Relaxed surfaces of Ho2Al2Ge3 (C2/m)

Miller indices refer to the conventional cell with roughly a = 15.1 Å, b = 4.2 Å, c = 11.7 Å, beta = 126.5°. A slab's termination, or an adsorbate's site, needn't be the most stable one. Unless it was free, the lattice is the bulk crystal's, which may come from another functional.

A (10-1) slab (8 Al, 12 Ge and 8 Ho atoms), relaxed in r2SCAN:
28
Lattice="4.1284 0 0 0 12.4838 0 0 0 25.8097" pbc="T T F"
Ge 0 5.321 7.878
Al 0 11.231 8.15
Ho 2.064 3.313 8.443
Ge 0 1.174 8.697
Ge 2.064 10.038 8.873
Ho 2.064 7.081 9.001
Al 2.064 0.036 9.764
Al 0 4.964 10.32
Ge 2.064 3.83 11.25
Ge 0 7.439 11.217
Ho 0 10.343 11.222
Ho 0 1.8 11.671
Al 2.064 6.29 12.098
Ge 2.064 12.358 12.392
Ge 2.064 10.054 13.418
Al 2.064 3.638 13.712
Ho 0 8.129 14.139
Ge 0 2.489 14.592
Ge 2.064 6.098 14.56
Ho 0 12.069 14.588
Al 0 4.964 15.489
Al 2.064 9.892 16.046
Ho 2.064 2.847 16.808
Ge 2.064 12.374 16.937
Ge 0 8.754 17.113
Ho 2.064 6.615 17.366
Al 0 11.181 17.66
Ge 0 4.607 17.932

A (100) slab (8 Al, 12 Ge and 8 Ho atoms), relaxed in r2SCAN:
28
Lattice="4.1284 0 0 0 11.6358 0 0 0 26.3412" pbc="T T F"
Al 0 1.736 7.815
Ge 0 10.925 8.141
Ge 2.064 3.053 8.311
Al 2.064 5.539 8.291
Ho 2.064 8.857 8.385
Ge 0 6.768 8.83
Ho 2.064 0.476 9.909
Ho 0 3.971 10.332
Ge 2.064 9.373 11.191
Ge 0 1.435 11.769
Ho 0 7.255 11.816
Al 0 10.549 12.024
Ge 2.064 5.113 12.105
Al 2.064 2.626 12.598
Al 2.064 9.009 13.743
Ge 2.064 6.523 14.237
Al 0 1.087 14.317
Ho 0 4.38 14.526
Ge 0 10.201 14.573
Ge 2.064 2.263 15.151
Ho 0 7.665 16.009
Ho 2.064 11.16 16.432
Ge 0 4.868 17.511
Ho 2.064 2.779 17.956
Ge 2.064 8.583 18.03
Al 2.064 6.097 18.05
Ge 0 0.711 18.2
Al 0 9.9 18.526

A (001) slab (8 Al, 12 Ge and 8 Ho atoms), relaxed in r2SCAN:
28
Lattice="4.1284 0 0 -2.0642 7.5405 0 0 0 33.5317" pbc="T T F"
Ge 0 2.008 7.782
Al 2.064 7.177 8.805
Ho 0 4.64 8.989
Al 2.064 2.009 9.142
Ge 0 7.256 10.401
Ge 2.064 3.936 10.907
Ho 0 1.626 11.463
Ho 0 5.337 12.558
Ge 2.064 3.022 13.275
Ge 2.064 7.18 13.766
Al 2.064 4.881 15.015
Ho 0 2.262 15.175
Al 0 7.137 15.237
Ge 0 4.858 16.478
Ge 2.064 1.326 17.053
Al 0 6.588 18.295
Ho 2.064 3.922 18.357
Al 0 1.304 18.517
Ge 2.064 6.544 19.766
Ge 0 3.162 20.257
Ho 2.064 0.847 20.973
Ho 2.064 4.559 22.069
Ge 0 2.248 22.625
Ge 0 6.469 23.131
Al 0 4.175 24.39
Ho 2.064 1.544 24.543
Al 2.064 6.548 24.727
Ge 2.064 4.176 25.749

A (311) slab (20 Al, 30 Ge and 20 Ho atoms), relaxed in r2SCAN:
70
Lattice="9.7574 0 0 2.6831 12.0514 0 0 0 26.5351" pbc="T T F"
Ge 6.686 11.06 7.741
Ge 6.653 6.954 7.827
Ge 4.04 3.212 7.908
Ho 1.257 3.887 7.92
Al 5.277 9 8.025
Al 2.652 1.098 8.09
Ho 8.624 8.982 8.2
Al 2.581 8.865 8.297
Ho 5.947 1.016 8.374
Al 9.661 1.034 8.372
Ge 10.841 6.749 8.421
Ge 10.884 10.984 8.416
Ge 8.199 3.157 8.643
Ho 4.112 6.15 8.875
Ho 8.252 5.94 9.924
Ge 1.554 0.968 10.446
Ge 4.156 8.831 10.429
Ge 1.615 5.268 10.495
Al 2.768 10.95 10.521
Al 9.885 3.075 10.667
Ho 6.18 10.931 10.688
Al 9.622 10.876 10.746
Ho 3.535 3.011 10.785
Al 6.951 3.03 10.866
Ge 8.163 8.765 11.024
Ge 5.571 0.918 11.219
Ge 5.609 5.166 11.217
Ho 11.235 8.108 11.392
Ho 5.719 7.907 12.689
Ge 11.317 10.851 12.777
Ge 8.663 3.016 12.864
Ge 8.816 7.276 12.977
Al 7.308 0.914 13.121
Al 7.364 5.158 13.11
Ho 0.931 0.936 13.224
Ho 10.723 5.057 13.311
Al 4.29 0.835 13.425
Al 4.347 5.079 13.414
Ge 5.522 10.769 13.558
Ge 2.992 2.977 13.672
Ge 3.021 7.193 13.758
Ho 8.618 10.138 13.846
Ho 3.102 9.936 15.143
Ge 6.045 0.827 15.318
Ge 6.084 5.075 15.316
Ge 6.174 9.279 15.511
Al 4.704 2.963 15.669
Ho 8.12 2.982 15.75
Ho 8.158 7.113 15.848
Al 4.715 7.168 15.79
Al 1.77 2.918 15.868
Ge 0.282 0.725 16.04
Al 1.812 7.094 16.014
Ge 10.101 5.024 16.089
Ge 10.181 9.213 16.106
Ho 3.402 0.053 16.611
Ho 10.226 11.894 17.66
Ge 3.455 2.835 17.892
Ge 3.454 7.06 18.119
Ge 3.497 11.295 18.114
Al 1.993 4.959 18.163
Ho 5.708 4.977 18.161
Al 11.757 9.179 18.238
Ho 5.714 9.062 18.335
Al 9.002 4.895 18.446
Al 9.06 9.044 18.51
Ho 0.64 2.105 18.615
Ge 7.615 2.78 18.627
Ge 7.685 11.091 18.708
Ge 7.652 6.984 18.794
